Relaxed structures from a DFT study of the recoil ejection of Cl from the surface of initially bare W(110), then modified (added Cl: 10.6 per nm²)

They can include metastable forms, forms that only their symmetry keeps from distorting, and reference structures, such as a clean host or a free molecule. Many lattices were held, and may come from another functional. Learned potentials proposed many of the starting structures, and made any amorphous part.

A slab (9 Cl and 60 W atoms), relaxed in r2SCAN with the first 24 atoms held:
69
Lattice="10.4849 0 0 -3.8127 8.0879 0 0 0 25.3" pbc="T T F"
W 1.43 0.674 2
W 6.672 0.674 2
W -0.953 2.022 2
W 4.289 2.022 2
W 1.906 3.37 2
W 7.149 3.37 2
W -0.477 4.718 2
W 4.766 4.718 2
W -2.86 6.066 2
W 2.383 6.066 2
W 0 7.414 2
W 5.242 7.414 2
W 0 0 4.235
W 5.242 0 4.235
W 2.86 1.348 4.235
W 8.102 1.348 4.235
W 0.477 2.696 4.235
W 5.719 2.696 4.235
W -1.906 4.044 4.235
W 3.336 4.044 4.235
W 0.953 5.392 4.235
W 6.196 5.392 4.235
W -1.43 6.74 4.235
W 3.813 6.74 4.235
W 1.43 0.674 6.45
W 6.672 0.674 6.478
W -0.953 2.022 6.48
W 4.289 2.022 6.467
W 1.906 3.37 6.478
W 7.149 3.37 6.45
W -0.476 4.718 6.467
W 4.766 4.718 6.48
W -2.859 6.066 6.478
W 2.383 6.066 6.45
W 0 7.414 6.48
W 5.243 7.414 6.467
W 2.864 1.355 8.71
W 8.1 1.351 8.684
W 0.479 2.693 8.684
W 5.715 2.69 8.71
W 3.334 4.047 8.684
W -1.902 4.051 8.71
W 0.949 5.386 8.71
W 6.198 5.389 8.684
W -1.432 6.743 8.684
W 3.817 6.747 8.71
W 1.432 8.085 8.684
W 6.668 8.082 8.71
W 4.29 2.022 10.846
W -0.476 4.718 10.846
W 5.243 7.414 10.846
W 1.43 0.674 10.91
W 6.672 0.674 10.897
W -0.953 2.022 10.874
W 1.906 3.37 10.897
W 7.149 3.37 10.91
W 4.766 4.718 10.874
W -2.86 6.066 10.897
W 2.383 6.066 10.91
W 0 7.414 10.874
Cl 4.937 0.642 12.739
Cl 8.408 0.706 12.739
Cl 0.171 3.338 12.739
Cl 3.642 3.402 12.739
Cl 5.89 6.034 12.739
Cl -1.124 6.098 12.739
Cl 1.43 0.674 13.293
Cl 7.149 3.37 13.293
Cl 2.383 6.067 13.293
